Relaxed point defects in K2BiNbO6 (Fm-3m)

Each is one defect in a periodic cell, named by the atoms that it adds and removes. Nearby atoms may have rearranged, and its site needn't be the most stable one. Unless it was free, the lattice is the bulk crystal's, which may come from another functional.

One O vacancy (Bi6K12Nb6O35), relaxed in r2SCAN:
59
Lattice="8.1502 -4.0751 4.0751 -4.0751 4.0751 8.1502 -16.3004 4.0751 20.3755" pbc="T T T"
O -0.193 -0.005 2.224
O 4.025 -2.1 4.059
Nb -0.113 -0.014 4.094
O -0.153 0.018 6.116
K -2.184 1.963 6.065
O 3.963 -1.992 8.125
O 1.976 0.08 8.1
O -2.237 -0.039 8.196
Bi -0.12 0.005 8.168
O -4.268 1.851 8.155
Bi -4.071 4.067 8.158
K 1.941 -2.048 10.19
K -6.169 2.05 10.175
O -0.05 0.016 10.25
K -2.143 1.968 10.257
O -2.002 0.003 12.222
Nb 0 -0.013 12.239
O 1.962 0 12.225
O -8.438 1.905 12.232
O -4.208 2.051 12.263
O -6.23 3.976 12.321
O -0.05 -0.022 14.21
O -4.172 0.019 14.296
K -2.138 2.042 14.283
K -6.195 2.06 14.314
O -8.325 4.018 14.333
Nb -4.2 0.005 16.316
O -2.193 0.031 16.276
Bi -0.133 -0.021 16.311
O -8.303 2.034 16.282
O -4.17 2.019 16.323
Nb -8.263 4.056 16.315
O -10.305 3.98 16.4
O -4.187 0.025 18.292
K -10.27 1.986 18.315
K -6.213 2.017 18.334
O -8.283 4.037 18.324
O -12.513 4.068 18.471
O -6.268 0.024 20.345
Bi -4.208 -0.011 20.397
O -8.247 2.005 20.357
O -4.125 2.091 20.397
Nb -12.135 4.065 20.386
O -10.324 4.057 20.394
Bi -8.133 4.063 20.387
O -12.516 4.056 22.306
K -10.225 2.002 22.449
K -6.221 2.087 22.364
K -14.409 6.16 22.487
Bi -12.345 4.057 24.446
O -10.249 4.125 24.371
O -8.285 2.199 24.459
O -14.462 4.029 24.49
O -16.476 6.043 24.508
K -10.285 2.035 26.499
O -12.32 4.053 26.507
Nb -12.35 4.06 28.52
O -16.591 6.22 28.545
O -12.36 4.067 30.402
